Relaxed point defects in Sr6Mn2Fe2O13 (Cmmm)

Each is one defect in a periodic cell, named by the atoms that it adds and removes. Nearby atoms may have rearranged, and its site needn't be the most stable one. Unless it was free, the lattice is the bulk crystal's, which may come from another functional.

One interstitial O atom (Fe2Mn2O14Sr6), relaxed in r2SCAN with the lattice free:
24
Lattice="-5.4355 0 0.0002 10.8707 0 5.4345 -24.4593 9.9338 -5.4341" pbc="T T T"
Sr -27.178 9.924 -5.429
O -24.46 9.924 -5.429
O -23.104 8.029 -4.071
O -20.381 8.029 -4.071
O -16.307 6.13 -2.712
Sr -19.025 6.309 -2.712
Fe -21.743 8.009 -2.712
O -21.743 9.924 -2.712
Sr -19.025 9.924 -2.712
O -17.669 8.029 -1.353
O -14.946 8.029 -1.354
Mn -5.436 1.904 0.005
Sr -8.154 3.62 0.005
O -5.436 3.805 0.005
O -13.589 6.11 0.005
Sr -10.872 6.295 0.005
Mn -13.589 8.011 0.005
O -4.08 1.886 1.363
O -1.357 1.886 1.363
Fe 2.717 1.906 2.722
Sr -0.001 3.605 2.722
O -2.719 3.785 2.722
O 1.355 1.886 4.081
O 4.078 1.886 4.081
